Relaxed surfaces of Y2CaIr2Si2Ge (Cmcm)

Miller indices refer to the conventional cell with roughly a = 4.2 Å, b = 10.9 Å, c = 13.9 Å. A slab's termination, or an adsorbate's site, needn't be the most stable one. Unless it was free, the lattice is the bulk crystal's, which may come from another functional.

A (010) slab (4 Ca, 4 Ge, 8 Ir, 8 Si and 8 Y atoms), relaxed in r2SCAN:
32
Lattice="4.2299 0 0 0 13.8924 0 0 0 24.2248" pbc="T T F"
Y 0 1.548 7.722
Y 0 5.399 7.722
Si 2.115 7.46 8.078
Ca 2.115 10.419 8.133
Si 2.115 13.378 8.078
Ge 2.115 3.473 8.542
Ir 0 7.964 9.098
Ir 0 12.875 9.098
Ir 2.115 1.082 9.931
Ir 2.115 5.865 9.931
Ge 0 10.419 10.263
Ca 0 3.473 10.632
Si 0 0.538 10.903
Si 0 6.408 10.903
Y 2.115 8.546 11.229
Y 2.115 12.293 11.229
Y 2.115 1.599 12.996
Y 2.115 5.347 12.996
Si 0 7.485 13.322
Si 0 13.354 13.322
Ca 0 10.419 13.593
Ge 0 3.473 13.961
Ir 2.115 8.028 14.294
Ir 2.115 12.811 14.294
Ir 0 1.018 15.127
Ir 0 5.929 15.127
Ge 2.115 10.419 15.683
Si 2.115 0.514 16.147
Ca 2.115 3.473 16.092
Si 2.115 6.432 16.147
Y 0 8.494 16.503
Y 0 12.345 16.503

A (001) slab (2 Ca, 2 Ge, 4 Ir, 4 Si and 4 Y atoms), relaxed in r2SCAN with the first 6 atoms held:
16
Lattice="4.2299 0 0 2.115 5.3141 0 0 0 27.3152" pbc="T T F"
Y 2.115 0.852 10.842
Ge 4.23 1.743 12.719
Ca 2.115 3.816 12.719
Y 2.115 0.852 14.596
Ir 4.23 3.081 15.162
Si 2.115 4.087 15.665
Y 4.23 4.262 7.681
Ir 2.115 2.187 8.397
Si 4.23 1.191 8.498
Si 2.115 4.113 9.777
Ir 4.23 3.101 10.301
Si 4.23 1.266 16.788
Ir 2.115 2.268 17.22
Y 4.23 4.528 17.783
Ge 2.115 3.548 19.519
Ca 4.23 1.487 19.828

A (041) slab (8 Ca, 8 Ge, 16 Ir, 16 Si and 16 Y atoms), relaxed in r2SCAN with the first 26 atoms held:
64
Lattice="4.2299 0 0 2.115 28.2884 0 0 0 27.5302" pbc="T T F"
Ge 2.115 4.737 11.804
Si 2.115 0.711 12.049
Si 4.23 15.929 12.051
Ge 4.23 11.903 12.296
Ir 2.115 7.388 12.66
Y 2.115 13.914 12.818
Ca 4.23 26.157 12.869
Ir 4.23 0.406 13.132
Y 2.115 21.057 13.186
Si 4.23 23.213 13.156
Y 2.115 10.227 13.523
Ir 2.115 2.589 13.578
Si 4.23 8.071 13.554
Ca 4.23 5.126 13.84
Y 2.115 17.369 13.892
Ir 2.115 23.895 14.05
Ge 4.23 19.38 14.414
Si 4.23 2.284 14.661
Si 4.23 15.354 14.659
Ge 2.115 26.546 14.905
Ir 4.23 22.031 15.27
Y 2.115 0.269 15.428
Ca 4.23 12.512 15.479
Ir 2.115 15.049 15.741
Y 2.115 7.412 15.796
Si 4.23 9.568 15.765
Ca 2.115 24.912 7.729
Y 4.23 20.066 8.01
Si 2.115 22.077 7.978
Y 4.23 16.306 8.746
Ir 4.23 22.832 8.884
Ge 2.115 18.346 9.196
Si 2.115 14.359 9.498
Ge 4.23 25.619 9.713
Ir 2.115 20.964 10.145
Ca 2.115 11.508 10.152
Y 2.115 27.603 10.317
Y 4.23 6.512 10.638
Si 2.115 8.618 10.577
Ir 4.23 14.055 10.598
Y 2.115 23.835 10.93
Ir 2.115 16.277 11.001
Si 4.23 21.683 10.967
Ca 4.23 18.757 11.239
Y 4.23 2.776 11.357
Ir 4.23 9.283 11.513
Ir 4.23 17.24 16.106
Y 4.23 24.812 16.091
Si 2.115 22.698 16.159
Y 2.115 3.794 16.466
Ir 2.115 10.313 16.572
Ca 2.115 19.807 16.567
Si 4.23 1.651 17.24
Ge 4.23 5.819 17.161
Si 2.115 16.965 17.213
Ge 2.115 12.936 17.519
Ir 4.23 8.435 17.842
Y 4.23 14.99 17.954
Ir 2.115 1.724 18.158
Ir 4.23 3.69 18.656
Si 2.115 9.195 18.726
Y 4.23 11.224 18.711
Ca 2.115 6.36 19.239
Si 2.115 3.522 19.645
